Relaxed surfaces of Al19Co8Li9 (P-31m)

Miller indices refer to the conventional cell with roughly a = 7.1 Å, c = 10.1 Å. A slab's termination, or an adsorbate's site, needn't be the most stable one. Unless it was free, the lattice is the bulk crystal's, which may come from another functional.

A (0001) slab (38 Al, 16 Co and 18 Li atoms), relaxed in r2SCAN with the first 42 atoms held:
72
Lattice="7.1735 0 0 -3.5867 6.2124 0 0 0 33.5861" pbc="T T F"
Al 4.775 0 11.244
Al 1.199 2.078 11.244
Al -2.387 4.135 11.244
Co 2.394 0 12.111
Co -1.197 2.073 12.111
Co 2.39 4.139 12.111
Al 0 0 12.788
Al 3.587 2.071 12.943
Al 0 4.142 12.943
Li 4.873 0 13.795
Li 1.15 1.992 13.795
Li -2.437 4.22 13.795
Al 2.544 0 14.596
Al -1.272 2.203 14.596
Al 2.315 4.009 14.596
Al 0 0 15.494
Co 3.587 2.071 15.494
Co 0 4.142 15.494
Al 4.63 0 16.392
Al 1.272 2.203 16.392
Al -2.315 4.009 16.392
Li 2.3 0 17.194
Li -1.15 1.992 17.194
Li 2.437 4.22 17.194
Al 3.587 2.071 18.045
Al 0 4.142 18.045
Al 0 0 18.2
Co 4.78 0 18.877
Co 1.197 2.073 18.877
Co -2.39 4.139 18.877
Al 2.399 0 19.745
Al -1.199 2.078 19.745
Al 2.387 4.135 19.745
Li 0 0 20.576
Li 3.587 2.071 20.576
Li 0 4.142 20.576
Al 4.775 0 21.408
Al 1.199 2.078 21.408
Al -2.387 4.135 21.408
Co 2.394 0 22.275
Co -1.197 2.073 22.275
Co 2.39 4.139 22.275
Li 2.405 0 6.82
Li -1.203 2.083 6.82
Li 2.384 4.13 6.82
Al 0 0 8.015
Al 3.587 2.071 8.066
Al 0 4.142 8.066
Co 4.786 0 8.719
Co 1.194 2.068 8.719
Co -2.393 4.145 8.719
Al 2.397 0 9.544
Al -1.199 2.076 9.544
Al 2.388 4.136 9.544
Li 0 0 10.403
Li 3.587 2.071 10.493
Li 0 4.142 10.493
Al 0 0 23.061
Al 3.587 2.071 23.071
Al 0 4.142 23.071
Li 4.782 0 23.909
Li 1.196 2.072 23.909
Li -2.391 4.141 23.909
Al 2.413 0 24.825
Al -1.206 2.09 24.825
Al 2.38 4.123 24.825
Co 3.587 2.071 25.487
Co 0 4.142 25.487
Al 0 0 26.226
Al 4.496 0 26.428
Al 1.339 2.319 26.428
Al -2.248 3.893 26.428

A (0001) slab (38 Al, 16 Co and 18 Li atoms), relaxed in r2SCAN with the first 39 atoms held:
72
Lattice="7.1735 0 0 -3.5867 6.2124 0 0 0 33.556" pbc="T T F"
Al 0 0 12.112
Co 3.587 2.071 12.112
Co 0 4.142 12.112
Al 4.63 0 13.01
Al 1.272 2.203 13.01
Al -2.315 4.009 13.01
Li 2.3 0 13.811
Li -1.15 1.992 13.811
Li 2.437 4.22 13.811
Al 3.587 2.071 14.663
Al 0 4.142 14.663
Al 0 0 14.818
Co 4.78 0 15.495
Co 1.197 2.073 15.495
Co -2.39 4.139 15.495
Al 2.399 0 16.362
Al -1.199 2.078 16.362
Al 2.387 4.135 16.362
Li 0 0 17.194
Li 3.587 2.071 17.194
Li 0 4.142 17.194
Al 4.775 0 18.025
Al 1.199 2.078 18.025
Al -2.387 4.135 18.025
Co 2.394 0 18.893
Co -1.197 2.073 18.893
Co 2.39 4.139 18.893
Al 0 0 19.57
Al 3.587 2.071 19.725
Al 0 4.142 19.725
Li 4.873 0 20.576
Li 1.15 1.992 20.576
Li -2.437 4.22 20.576
Al 2.544 0 21.378
Al -1.272 2.203 21.378
Al 2.315 4.009 21.378
Al 0 0 22.276
Co 3.587 2.071 22.276
Co 0 4.142 22.276
Li 0 0 6.67
Li 3.587 2.071 6.811
Li 0 4.142 6.811
Al 4.765 0 8.037
Al 1.204 2.086 8.037
Al -2.383 4.127 8.037
Co 2.396 0 8.699
Co -1.198 2.075 8.699
Co 2.389 4.138 8.699
Al 0 0 9.283
Al 3.587 2.071 9.523
Al 0 4.142 9.523
Li 4.917 0 10.484
Li 1.128 1.954 10.484
Li -2.458 4.258 10.484
Al 2.566 0 11.178
Al -1.283 2.222 11.178
Al 2.304 3.99 11.178
Al 4.553 0 23.171
Al 1.31 2.27 23.171
Al -2.276 3.943 23.171
Li 2.14 0 23.959
Li -1.07 1.853 23.959
Li 2.517 4.359 23.959
Al 3.587 2.071 24.946
Al 0 4.142 24.946
Al 0 0 25.641
Co 4.783 0 25.563
Co 1.195 2.07 25.563
Co -2.391 4.142 25.563
Al 2.522 0 26.399
Al -1.261 2.184 26.399
Al 2.326 4.028 26.399

A (10-10) slab (38 Al, 16 Co and 18 Li atoms), relaxed in r2SCAN with the first 24 atoms held:
72
Lattice="7.1735 0 0 0 10.1638 0 0 0 24.4928" pbc="T T F"
Al 3.587 0 11.25
Al 1.043 0.898 11.25
Li 5.887 1.7 11.25
Al 3.587 2.706 11.25
Co 1.193 3.383 11.25
Al 5.986 4.25 11.25
Li 3.587 5.082 11.25
Al 1.188 5.914 11.25
Co 5.981 6.781 11.25
Al 3.587 7.458 11.25
Li 1.287 8.464 11.25
Al 6.13 9.266 11.25
Li 2.437 1.7 13.242
Li 4.737 8.464 13.242
Co 0 0 13.321
Al 0 2.551 13.321
Co 4.784 3.383 13.324
Al 2.387 4.25 13.328
Li 0 5.082 13.321
Al 4.786 5.914 13.328
Co 2.39 6.781 13.324
Al 0 7.613 13.321
Al 4.859 0.898 13.453
Al 2.315 9.266 13.453
Li 5.98 1.699 6.295
Li 1.194 8.465 6.295
Li 3.587 5.082 6.589
Co 3.587 0 7.221
Al 1.263 0.918 7.214
Al 3.49 2.478 7.212
Co 1.199 3.39 7.231
Al 6.071 4.284 7.236
Al 1.102 5.88 7.236
Co 5.974 6.774 7.231
Al 3.683 7.685 7.212
Al 5.911 9.246 7.214
Al 4.936 0.956 8.93
Al 2.238 9.208 8.93
Al 7.17 2.534 9.13
Al 2.415 4.249 9.119
Al 4.759 5.915 9.119
Al 0.004 7.63 9.13
Co 0 0 9.208
Co 4.781 3.402 9.202
Co 2.393 6.762 9.202
Li 2.428 1.634 9.309
Li 0 5.082 9.292
Li 4.745 8.53 9.309
Co 1.18 3.341 15.326
Li 3.587 5.082 15.319
Co 5.993 6.823 15.326
Co 3.587 0 15.39
Al 1.261 0.87 15.405
Li 6.018 1.752 15.386
Al 3.528 2.528 15.439
Al 6.007 4.306 15.428
Al 1.167 5.858 15.428
Al 3.645 7.636 15.439
Li 1.156 8.412 15.386
Al 5.913 9.294 15.405
Co 4.734 3.421 17.307
Co 2.44 6.743 17.307
Al 4.714 0.973 17.379
Al 7.068 2.768 17.391
Al 2.38 4.31 17.351
Al 4.794 5.854 17.351
Al 0.106 7.395 17.391
Al 2.46 9.191 17.379
Al 0 0 17.809
Li 2.296 1.727 18.109
Li 4.878 8.437 18.109
Li 0 5.082 18.882

A (11-21) slab (76 Al, 32 Co and 36 Li atoms), relaxed in r2SCAN with the first 52 atoms held:
144
Lattice="12.4249 0 0 -6.2124 10.7781 0 0 0 27.5893" pbc="T T F"
Al -2.071 3.599 11.296
Al 2.071 3.599 11.296
Al 0 7.165 11.297
Al 4.135 7.169 11.308
Al 8.29 7.169 11.308
Al 0 0 11.46
Co 2.071 1.194 12.145
Al 6.212 1.194 12.145
Co 10.354 1.194 12.145
Co 0 4.781 12.143
Co 4.139 4.782 12.147
Co 8.286 4.782 12.147
Co -2.073 8.383 12.142
Co 2.073 8.383 12.142
Co 6.212 8.384 12.146
Al 0 2.388 12.829
Al 4.009 2.464 13.045
Al 8.415 2.464 13.045
Al -2.078 5.996 12.981
Al 2.078 5.996 12.981
Al 6.212 6 12.992
Al 0 9.42 13.045
Al -4.142 9.566 12.993
Al 4.142 9.566 12.993
Li 6.212 3.562 13.748
Li 0 7.179 13.836
Li 4.142 7.179 13.836
Li 8.283 7.179 13.836
Li -1.992 10.752 13.795
Li 1.992 10.752 13.795
Li 0 0.019 13.923
Li -1.992 3.607 13.877
Li 1.992 3.607 13.877
Al 2.203 1.117 14.626
Al 10.222 1.117 14.626
Al 0 4.939 14.626
Al 4.142 4.793 14.678
Al 8.283 4.793 14.678
Al -2.078 8.363 14.69
Al 2.078 8.363 14.69
Al 6.212 8.359 14.679
Al 6.212 1.193 14.842
Al 0 2.387 15.527
Co 4.142 2.387 15.527
Co 8.283 2.387 15.527
Co -2.073 5.976 15.53
Co 2.073 5.976 15.53
Co 6.212 5.975 15.526
Co -4.139 9.577 15.524
Co 0 9.578 15.528
Co 4.139 9.577 15.524
Al 6.212 3.581 16.212
Li 10.338 1.192 6.842
Li -0.022 5.011 6.809
Li 1.897 8.279 6.829
Li 2.138 1.16 6.875
Li 4.125 4.805 6.868
Li 8.325 4.819 6.881
Li 6.262 8.308 6.851
Al -3.742 9.33 7.87
Al 0.013 2.615 7.963
Al 3.972 9.448 7.988
Al -0.157 9.518 8.043
Al 4.178 2.402 8.09
Al 8.254 2.397 8.067
Al 6.208 5.936 8.115
Al 2.083 5.973 8.121
Al -2.084 6.138 8.079
Al -6.138 10.736 8.347
Co 2.092 3.589 8.747
Co 10.34 3.611 8.713
Co 4.109 0.014 8.849
Co 6.217 3.601 8.833
Co 0.03 7.173 8.811
Co 4.144 7.157 8.762
Co 8.245 7.151 8.812
Co 2.087 10.749 8.777
Al 6.22 1.155 9.175
Al 2.151 1.273 9.623
Al 10.271 1.252 9.582
Al -0.006 4.807 9.588
Al 4.132 4.788 9.591
Al 8.304 4.785 9.591
Al 6.189 8.266 9.586
Al -2.048 8.354 9.636
Al 2.063 8.365 9.602
Li -0.008 2.385 10.417
Li -4.234 9.55 10.391
Li 8.188 2.369 10.542
Li -2.072 5.974 10.523
Li 2.07 5.983 10.539
Li 6.218 6.026 10.533
Li 4.225 9.546 10.47
Li 0.003 9.641 10.522
Li 4.25 2.362 10.554
Al 2.215 10.688 11.22
Al 6.219 3.761 11.254
Al -2.225 10.679 11.251
Al 0 7.171 16.34
Al 4.136 0 16.393
Al 8.29 0.002 16.353
Al 2.225 3.675 16.427
Al 10.197 3.672 16.405
Al -4.128 7.177 16.373
Al 4.134 7.177 16.367
Al 6.209 10.589 16.376
Li 1.948 1.21 17.138
Li 10.453 1.218 17.142
Li -0.003 4.691 17.149
Li 2.076 8.389 17.15
Li 8.206 4.803 17.24
Li 6.215 8.336 17.161
Li -2.071 8.382 17.154
Li 6.23 1.204 17.292
Li 4.229 4.809 17.255
Al 4.055 2.335 18.065
Al -2.054 6.003 18.111
Al 2.06 5.993 18.11
Al 6.218 6.078 18.104
Al -0.008 9.544 18.126
Al 8.36 2.353 18.187
Al -4.124 9.557 18.183
Al 4.141 9.552 18.193
Al 0.007 2.411 18.607
Co 12.417 0.002 18.732
Co 0.005 7.185 18.733
Co -2.052 3.595 18.786
Co 4.173 7.182 18.829
Co 8.267 7.177 18.843
Co 2.085 10.742 18.759
Co 4.149 0.007 18.855
Co 2.099 3.569 18.853
Al 6.207 3.582 19.391
Al 2.065 1.087 19.607
Al 10.304 1.134 19.604
Al 0.015 4.885 19.611
Al -2.064 8.37 19.604
Al 2.073 8.357 19.592
Al 6.222 8.48 19.596
Al 8.598 4.907 19.749
Al 6.284 0.846 19.775
Al 3.841 4.97 19.779
Li 4.126 2.362 20.83
Li 6.233 6.038 20.846

A (11-23) slab (95 Al, 40 Co and 45 Li atoms), relaxed in r2SCAN with the first 66 atoms held:
180
Lattice="12.4249 0 0 -6.2124 14.8016 0 0 0 26.2809" pbc="T T F"
Li 0 8.705 11.068
Li 4.142 8.705 11.068
Li 8.283 8.705 11.068
Al -2.078 10.148 11.287
Al 2.078 10.148 11.287
Al 6.212 10.139 11.279
Co -4.139 11.608 11.474
Co 0 11.611 11.477
Co 4.139 11.608 11.474
Al -2.071 13.05 11.692
Al 2.071 13.05 11.692
Al 6.212 12.943 11.804
Li -4.22 14.471 11.862
Li 4.22 14.471 11.862
Li 0 14.57 11.956
Al 4.009 1.066 12.079
Al 8.415 1.066 12.079
Al 0 1.233 12.236
Co 2.071 2.607 12.3
Al 6.212 2.607 12.3
Co 10.354 2.607 12.3
Al 0 3.982 12.363
Al 4.009 4.149 12.52
Al 8.415 4.149 12.52
Li 6.212 5.447 12.644
Li -1.992 5.546 12.737
Li 1.992 5.546 12.737
Al 0 7.073 12.796
Al 4.142 6.967 12.908
Al 8.283 6.967 12.908
Co -2.073 8.408 13.125
Co 2.073 8.408 13.125
Co 6.212 8.405 13.122
Al -4.135 9.869 13.312
Al 0 9.877 13.32
Al 4.135 9.869 13.312
Li -2.071 11.312 13.531
Li 2.071 11.312 13.531
Li 6.212 11.312 13.531
Al 0 12.746 13.742
Al -4.135 12.755 13.75
Al 4.135 12.755 13.75
Co -2.073 14.216 13.937
Co 2.073 14.216 13.937
Co 6.212 14.219 13.94
Al 2.071 0.856 14.154
Al 10.354 0.856 14.154
Al 6.212 0.749 14.267
Li 4.22 2.276 14.325
Li 8.204 2.276 14.325
Li 0 2.376 14.419
Al 2.203 3.674 14.542
Al 10.222 3.674 14.542
Al 6.212 3.84 14.699
Al 0 5.215 14.763
Co 4.142 5.215 14.763
Co 8.283 5.215 14.763
Al 6.212 6.59 14.826
Al -2.203 6.756 14.983
Al 2.203 6.756 14.983
Li 0 8.054 15.107
Li 4.22 8.153 15.2
Li 8.204 8.153 15.2
Al 6.212 9.68 15.258
Al -2.071 9.574 15.371
Al 2.071 9.574 15.371
Li 0 9.164 6.766
Al 0 12.086 6.988
Li 6.212 0.345 7.056
Al -2.316 10.612 7.289
Al 2.316 10.612 7.289
Al 6.212 13.307 7.312
Li 1.966 0.379 7.355
Li 10.458 0.379 7.355
Al 6.212 10.627 7.388
Li 6.212 6.308 7.638
Co -4.159 12.143 7.565
Co 4.159 12.143 7.565
Al -2.182 13.53 7.655
Al 2.182 13.53 7.655
Al 0 2.151 7.776
Li -2.081 6.267 7.785
Li 2.081 6.267 7.785
Al 4.146 1.858 8.09
Al 8.279 1.858 8.09
Co 2.099 3.215 8.322
Co 6.212 3.192 8.32
Co 10.326 3.215 8.322
Al 4.131 4.581 8.475
Al 8.293 4.581 8.475
Al 0 4.646 8.552
Al 0 7.557 8.928
Al 4.143 7.648 8.873
Al 8.282 7.648 8.873
Co -2.031 8.983 9.058
Co 2.031 8.983 9.058
Co 6.212 8.972 9.127
Al -4.159 10.38 9.204
Al 0 10.374 9.23
Al 4.159 10.38 9.204
Li -2.044 11.822 9.506
Li 2.044 11.822 9.506
Li 6.212 11.929 9.513
Al -4.04 13.286 9.615
Al 4.04 13.286 9.615
Al 0 13.361 9.621
Al 0 0.038 9.655
Al 6.212 1.274 9.766
Co -2.063 14.759 9.815
Co 2.063 14.759 9.815
Al 2.214 1.521 10.008
Al 10.211 1.521 10.008
Li 0 2.803 10.238
Al 6.212 4.632 10.199
Li 4.283 2.933 10.37
Li 8.142 2.933 10.37
Al 2.083 4.409 10.4
Al 10.342 4.409 10.4
Co 0 5.81 10.713
Co 4.139 5.831 10.697
Co 8.286 5.831 10.697
Al -2.079 7.212 10.759
Al 2.079 7.212 10.759
Al 6.212 7.248 10.822
Co -4.16 11.02 15.489
Co 0 11.002 15.473
Co 4.16 11.02 15.489
Al -2.071 12.366 15.846
Al 2.071 12.366 15.846
Al 6.212 12.422 15.835
Li 0 13.823 15.932
Li -4.119 13.901 15.882
Li 4.119 13.901 15.882
Al 0 0.518 16.241
Al 4.151 0.56 16.259
Al 8.274 0.56 16.259
Co 2.092 1.979 16.399
Co 6.212 2.002 16.42
Co 10.332 1.979 16.399
Al 4.131 3.441 16.657
Al 8.294 3.441 16.657
Li -1.894 4.92 16.67
Li 1.894 4.92 16.67
Al 0 3.172 16.823
Li 6.212 5.058 16.799
Al 4.021 6.31 17.02
Al 8.404 6.31 17.02
Co -2.096 7.853 17.192
Co 2.096 7.853 17.192
Al 0 9.311 17.295
Al -3.923 9.433 17.334
Al 3.923 9.433 17.334
Al 0 6.65 17.403
Al 6.212 7.972 17.512
Al -4.094 12.225 17.724
Al 0 12.174 17.737
Al 4.094 12.225 17.724
Co -2.055 13.597 17.91
Co 2.055 13.597 17.91
Co 6.212 13.596 17.921
Al 2.062 0.131 18.113
Al 6.212 0.127 18.109
Al 10.363 0.131 18.113
Li 6.212 10.672 18.271
Al 6.212 3.293 18.515
Al 2.081 3.3 18.572
Al 10.344 3.3 18.572
Co 0 4.586 18.678
Co 4.117 4.664 18.74
Co 8.308 4.664 18.74
Li -1.984 10.61 18.827
Li 1.984 10.61 18.827
Li 4.141 1.638 18.894
Li 8.284 1.638 18.894
Al -2.047 5.994 18.918
Al 2.047 5.994 18.918
Li 0 1.563 19.222
Al 6.212 5.803 19.22
Li 4.138 7.664 19.427
Li 8.287 7.664 19.427
